Relaxed structures: Cmcm YGe(010) on Pm-3m ScPd3(110)

4 cells of YGe(010) on 3 of ScPd3(110), with [001] along [001]; the film is strained by +0.6% and −1.6% in the plane and +0.4% along its normal. The learned potential PET-MAD placed the film on the substrate, for up to three pairs of terminations. DFT then relaxed up to 6 Å on each side of the interface, with the rest of the substrate held and the rest of the film rigid, and the same atoms of each slab alone.

The interface (24 Ge, 45 Pd, 15 Sc and 24 Y atoms), relaxed in r2SCAN+rVV10:
108
Lattice="3.9657 0 0 0 16.8252 0 0 0 40.96" pbc="T T F"
Pd 0.001 0.001 6.536
Pd 0.001 5.609 6.536
Pd 0.001 11.217 6.536
Sc 0.003 2.81 6.617
Sc 0.003 8.418 6.617
Sc 0.003 14.027 6.617
Pd 1.984 1.414 7.772
Pd 1.983 4.198 7.772
Pd 1.984 7.023 7.772
Pd 1.983 9.807 7.772
Pd 1.984 12.631 7.772
Pd 1.983 15.415 7.772
Sc 3.965 0.002 9.245
Pd 0 2.808 9.231
Sc 3.965 5.611 9.245
Pd 0 8.417 9.231
Sc 3.965 11.219 9.245
Pd 0 14.025 9.231
Pd 1.982 1.4 10.628
Pd 1.983 4.21 10.629
Pd 1.982 7.008 10.628
Pd 1.983 9.818 10.629
Pd 1.982 12.617 10.628
Pd 1.983 15.427 10.629
Pd 0 0 12.021
Sc 0 2.804 12.021
Pd 0 5.608 12.021
Sc 0 8.413 12.021
Pd 0 11.217 12.021
Sc 0 14.021 12.021
Pd 1.983 1.402 13.423
Pd 1.983 4.206 13.423
Pd 1.983 7.011 13.423
Pd 1.983 9.815 13.423
Pd 1.983 12.619 13.423
Pd 1.983 15.423 13.423
Sc 0 0.002 14.782
Pd 0 2.804 14.8
Sc 0 5.607 14.782
Pd 0 8.396 14.81
Sc 0 11.217 14.777
Pd 0 14.038 14.81
Pd 1.983 1.387 16.218
Pd 1.983 4.221 16.219
Pd 1.983 9.803 16.206
Pd 1.983 12.631 16.208
Pd 1.983 6.993 16.276
Pd 1.983 15.441 16.276
Sc 0 2.805 17.439
Sc 0 8.386 17.475
Sc 0 14.047 17.476
Pd 0 11.217 17.562
Pd 0 5.614 17.691
Pd 0 16.82 17.691
Pd 1.983 1.476 18.948
Pd 1.983 9.869 18.942
Pd 1.983 12.563 18.947
Pd 1.983 4.135 18.951
Pd 1.983 7.014 19.152
Pd 1.983 15.423 19.154
Y 0 0.497 20.607
Y 0 5.125 20.606
Y 0 9.051 20.781
Y 0 13.4 20.78
Ge 1.983 2.81 21.221
Ge 1.983 11.225 21.336
Ge 1.983 7.052 21.651
Ge 1.983 15.397 21.652
Ge 0 2.813 23.004
Ge 0 11.226 23.125
Ge 0 7 23.309
Ge 0 15.451 23.31
Y 1.982 0.771 23.813
Y 1.982 4.855 23.813
Y 1.982 9.159 23.844
Y 1.982 13.292 23.845
Y 0 2.813 26.188
Y 0 7.019 26.188
Y 0 11.225 26.188
Y 0 15.432 26.188
Ge 1.982 0.709 26.769
Ge 1.982 4.916 26.769
Ge 1.982 9.122 26.769
Ge 1.982 13.328 26.769
Ge 3.965 0.709 28.579
Ge 3.965 4.916 28.579
Ge 3.965 9.122 28.579
Ge 3.965 13.328 28.579
Y 1.983 2.813 29.161
Y 1.983 7.019 29.161
Y 1.983 11.225 29.161
Y 1.983 15.432 29.161
Y 3.962 0.71 31.539
Y 3.962 4.916 31.539
Y 3.962 9.123 31.539
Y 3.962 13.329 31.539
Ge 1.978 2.814 32.125
Ge 1.978 7.02 32.125
Ge 1.978 11.227 32.125
Ge 1.978 15.433 32.125
Ge 3.958 2.816 33.982
Ge 3.958 7.022 33.982
Ge 3.958 11.229 33.982
Ge 3.958 15.435 33.982
Y 1.975 0.714 34.435
Y 1.975 4.92 34.435
Y 1.975 9.127 34.435
Y 1.975 13.333 34.435

The strained slab of Cmcm YGe(010) alone (24 Ge and 24 Y atoms), relaxed in r2SCAN+rVV10:
48
Lattice="3.9657 0 0 0 16.8252 0 0 0 26.88" pbc="T T F"
Y 3.961 0.716 6.685
Y 3.961 4.922 6.685
Y 3.961 9.129 6.685
Y 3.961 13.335 6.685
Ge 1.978 2.819 7.099
Ge 1.978 7.026 7.099
Ge 1.978 11.232 7.099
Ge 1.978 15.438 7.099
Ge 3.962 2.818 9.015
Ge 3.962 7.025 9.015
Ge 3.962 11.231 9.015
Ge 3.962 15.437 9.015
Y 1.979 0.715 9.563
Y 1.979 4.922 9.563
Y 1.979 9.128 9.563
Y 1.979 13.334 9.563
Y 3.963 2.818 11.953
Y 3.963 7.024 11.953
Y 3.963 11.23 11.953
Y 3.963 15.437 11.953
Ge 1.98 0.715 12.534
Ge 1.98 4.921 12.534
Ge 1.98 9.127 12.534
Ge 1.98 13.333 12.534
Ge 3.962 0.715 14.345
Ge 3.962 4.921 14.345
Ge 3.962 9.127 14.345
Ge 3.962 13.333 14.345
Y 1.98 2.818 14.926
Y 1.98 7.024 14.926
Y 1.98 11.23 14.926
Y 1.98 15.437 14.926
Y 3.96 0.715 17.305
Y 3.96 4.921 17.305
Y 3.96 9.128 17.305
Y 3.96 13.334 17.305
Ge 1.976 2.819 17.89
Ge 1.976 7.025 17.89
Ge 1.976 11.232 17.89
Ge 1.976 15.438 17.89
Ge 3.955 2.821 19.747
Ge 3.955 7.027 19.747
Ge 3.955 11.233 19.747
Ge 3.955 15.44 19.747
Y 1.972 0.719 20.2
Y 1.972 4.926 20.2
Y 1.972 9.132 20.2
Y 1.972 13.338 20.2

The interface (24 Ge, 45 Pd, 15 Sc and 24 Y atoms), relaxed in r2SCAN+rVV10:
108
Lattice="3.9657 0 0 0 16.8252 0 0 0 43.2" pbc="T T F"
Pd 0.001 0.001 7.35
Sc 0.003 2.81 7.431
Pd 0.001 5.609 7.35
Sc 0.003 8.418 7.431
Pd 0.001 11.217 7.35
Sc 0.003 14.027 7.431
Pd 1.984 1.414 8.585
Pd 1.983 4.198 8.586
Pd 1.984 7.023 8.585
Pd 1.983 9.807 8.586
Pd 1.984 12.631 8.585
Pd 1.983 15.415 8.586
Pd 0 2.808 10.044
Pd 0 8.417 10.044
Pd 0 14.025 10.044
Sc 3.965 0.002 10.059
Sc 3.965 5.611 10.059
Sc 3.965 11.219 10.059
Pd 1.982 1.4 11.442
Pd 1.983 4.21 11.443
Pd 1.982 7.008 11.442
Pd 1.983 9.818 11.443
Pd 1.982 12.617 11.442
Pd 1.983 15.427 11.443
Pd 0 0 12.835
Sc 0 2.804 12.835
Pd 0 5.608 12.835
Sc 0 8.413 12.835
Pd 0 11.217 12.835
Sc 0 14.021 12.835
Pd 1.983 1.402 14.237
Pd 1.983 4.206 14.237
Pd 1.983 7.011 14.237
Pd 1.983 9.815 14.237
Pd 1.983 12.619 14.237
Pd 1.983 15.423 14.237
Sc 0 0.003 15.606
Pd 0 2.81 15.628
Sc 0 5.621 15.63
Pd 0 8.406 15.643
Sc 0 11.216 15.578
Pd 0 14.032 15.633
Pd 1.983 1.408 17.017
Pd 1.983 4.212 17.027
Pd 1.983 9.822 17.006
Pd 1.983 12.627 17.008
Pd 1.983 7.028 17.094
Pd 1.983 15.437 17.066
Sc 0 2.81 18.354
Sc 0 8.412 18.391
Pd 0 11.237 18.404
Sc 0 14.05 18.352
Pd 0 16.817 18.448
Pd 0 5.643 18.47
Pd 1.983 1.422 19.731
Pd 1.983 9.864 19.705
Pd 1.983 12.615 19.714
Pd 1.983 4.21 19.763
Pd 1.984 15.436 19.871
Pd 1.984 7.045 19.954
Y 0.001 11.477 21.599
Ge 1.985 13.769 21.823
Ge 1.985 5.307 21.924
Y 0.002 3.186 21.966
Ge 1.985 9.352 22.003
Y 0.002 15.886 21.996
Ge 1.985 1.108 22.065
Y 0.002 7.349 22.123
Y 1.986 13.662 24.628
Y 1.986 1.063 24.748
Y 1.986 5.257 24.688
Y 1.986 9.488 24.713
Ge 0.003 3.171 25.291
Ge 0.003 7.369 25.302
Ge 0.003 11.586 25.27
Ge 0.003 15.763 25.276
Ge 1.986 3.163 27.086
Ge 1.986 7.369 27.086
Ge 1.986 11.575 27.086
Ge 1.986 15.781 27.086
Y 0.003 1.059 27.667
Y 0.003 5.266 27.667
Y 0.003 9.472 27.667
Y 0.003 13.678 27.667
Y 1.986 3.163 30.057
Y 1.986 7.369 30.057
Y 1.986 11.575 30.057
Y 1.986 15.781 30.057
Ge 0.003 1.059 30.638
Ge 0.003 5.266 30.638
Ge 0.003 9.472 30.638
Ge 0.003 13.678 30.638
Ge 1.986 1.059 32.406
Ge 1.986 5.265 32.406
Ge 1.986 9.472 32.406
Ge 1.986 13.678 32.406
Y 0.002 3.16 33.039
Y 0.002 7.366 33.039
Y 0.002 11.573 33.039
Y 0.002 15.779 33.039
Y 1.979 1.058 35.638
Y 1.979 5.264 35.638
Y 1.979 9.471 35.638
Y 1.979 13.677 35.638
Ge 3.963 3.161 35.856
Ge 3.963 7.367 35.856
Ge 3.963 11.573 35.856
Ge 3.963 15.78 35.856

The strained slab of Cmcm YGe(010) alone (24 Ge and 24 Y atoms), relaxed in r2SCAN+rVV10:
48
Lattice="3.9657 0 0 0 16.8252 0 0 0 28" pbc="T T F"
Ge 1.988 1.088 6.996
Ge 1.988 5.294 6.996
Ge 1.988 9.5 6.996
Ge 1.988 13.707 6.996
Y 0.005 3.191 7.193
Y 0.005 7.397 7.194
Y 0.005 11.603 7.194
Y 0.005 15.81 7.194
Y 1.991 1.087 9.804
Y 1.991 5.294 9.804
Y 1.991 9.5 9.804
Y 1.991 13.706 9.804
Ge 0.008 3.191 10.45
Ge 0.008 7.397 10.45
Ge 0.008 11.603 10.449
Ge 0.008 15.809 10.449
Ge 1.991 3.191 12.229
Ge 1.991 7.397 12.229
Ge 1.991 11.603 12.229
Ge 1.991 15.809 12.229
Y 0.008 1.087 12.81
Y 0.008 5.294 12.81
Y 0.008 9.5 12.81
Y 0.008 13.706 12.81
Y 1.991 3.191 15.2
Y 1.991 7.397 15.2
Y 1.991 11.603 15.2
Y 1.991 15.809 15.2
Ge 0.008 1.087 15.781
Ge 0.008 5.294 15.781
Ge 0.008 9.5 15.781
Ge 0.008 13.706 15.781
Ge 1.991 1.087 17.549
Ge 1.991 5.293 17.549
Ge 1.991 9.499 17.549
Ge 1.991 13.706 17.549
Y 0.007 3.188 18.182
Y 0.007 7.394 18.182
Y 0.007 11.601 18.182
Y 0.007 15.807 18.182
Y 1.984 1.086 20.781
Y 1.984 5.293 20.781
Y 1.984 9.499 20.781
Y 1.984 13.705 20.781
Ge 0.002 3.189 20.999
Ge 0.002 7.395 20.999
Ge 0.002 11.601 20.999
Ge 0.002 15.808 20.999

The interface (24 Ge, 45 Pd, 15 Sc and 24 Y atoms), relaxed in r2SCAN+rVV10:
108
Lattice="3.9657 0 0 0 16.8252 0 0 0 43.2" pbc="T T F"
Pd 1.984 4.182 7.038
Pd 1.984 9.791 7.038
Pd 1.984 15.399 7.038
Pd 0.002 2.769 8.341
Sc 0.005 5.601 8.28
Pd 0.002 8.377 8.341
Sc 0.005 11.209 8.28
Pd 0.002 13.986 8.341
Sc 0.005 16.818 8.28
Pd 1.984 1.384 9.609
Pd 1.984 6.992 9.609
Pd 1.984 12.601 9.609
Pd 1.985 4.202 9.692
Pd 1.985 9.81 9.692
Pd 1.985 15.419 9.692
Pd 0.001 0.025 11.049
Pd 0.001 5.634 11.049
Pd 0.001 11.242 11.049
Sc 0.002 2.805 11.055
Sc 0.002 8.414 11.055
Sc 0.002 14.022 11.055
Pd 1.983 1.402 12.443
Pd 1.983 4.206 12.443
Pd 1.983 7.011 12.443
Pd 1.983 9.815 12.443
Pd 1.983 12.619 12.443
Pd 1.983 15.423 12.443
Sc 0 0 13.845
Pd 0 2.804 13.845
Sc 0 5.608 13.845
Pd 0 8.413 13.845
Sc 0 11.217 13.845
Pd 0 14.021 13.845
Pd 1.983 1.423 15.241
Pd 1.983 9.808 15.231
Pd 1.983 12.623 15.217
Pd 1.983 15.438 15.234
Pd 1.983 4.222 15.292
Pd 1.983 7.002 15.282
Pd 0 0.011 16.65
Sc 0 2.829 16.63
Sc 0 8.391 16.62
Pd 0 11.207 16.59
Sc 0 14.02 16.566
Pd 0 5.612 16.701
Pd 1.983 1.404 17.998
Pd 1.983 9.773 17.98
Pd 1.983 12.591 18.001
Pd 1.983 15.428 18.006
Pd 1.983 4.236 18.181
Pd 1.983 7.036 18.165
Sc 0.001 11.253 19.24
Sc 0 5.673 19.397
Pd 0 13.877 19.372
Sc 0 16.745 19.409
Pd 0 2.907 19.552
Pd 0.001 8.428 19.613
Pd 1.983 1.515 20.624
Pd 1.983 9.998 20.613
Pd 1.983 14.915 20.648
Ge 0.001 1.829 22.141
Y 1.984 3.959 22.122
Ge 0.001 10.221 22.124
Ge 0.001 14.504 22.149
Ge 0.001 5.965 22.175
Y 1.984 12.414 22.324
Y 1.984 7.938 22.36
Y 1.984 16.58 22.774
Y 0.001 1.85 25.032
Y 0.001 5.994 24.99
Y 0.001 10.208 24.993
Y 0.001 14.421 25.04
Ge 1.984 3.926 25.603
Ge 1.984 8.107 25.584
Ge 1.984 12.307 25.573
Ge 1.984 16.55 25.682
Ge 0.001 3.907 27.418
Ge 0.001 8.114 27.418
Ge 0.001 12.32 27.418
Ge 0.001 16.526 27.418
Y 1.984 1.804 28
Y 1.984 6.01 28
Y 1.984 10.217 28
Y 1.984 14.423 28
Y 0.001 3.907 30.389
Y 0.001 8.114 30.389
Y 0.001 12.32 30.389
Y 0.001 16.526 30.389
Ge 1.984 1.804 30.971
Ge 1.984 6.01 30.971
Ge 1.984 10.217 30.971
Ge 1.984 14.423 30.971
Ge 0.001 1.804 32.738
Ge 0.001 6.01 32.738
Ge 0.001 10.216 32.738
Ge 0.001 14.423 32.738
Y 1.983 3.905 33.371
Y 1.983 8.111 33.371
Y 1.983 12.318 33.371
Y 1.983 16.524 33.371
Y 3.96 1.803 35.971
Y 3.96 6.009 35.971
Y 3.96 10.216 35.971
Y 3.96 14.422 35.971
Ge 1.978 3.906 36.188
Ge 1.978 8.112 36.188
Ge 1.978 12.318 36.188
Ge 1.978 16.525 36.188
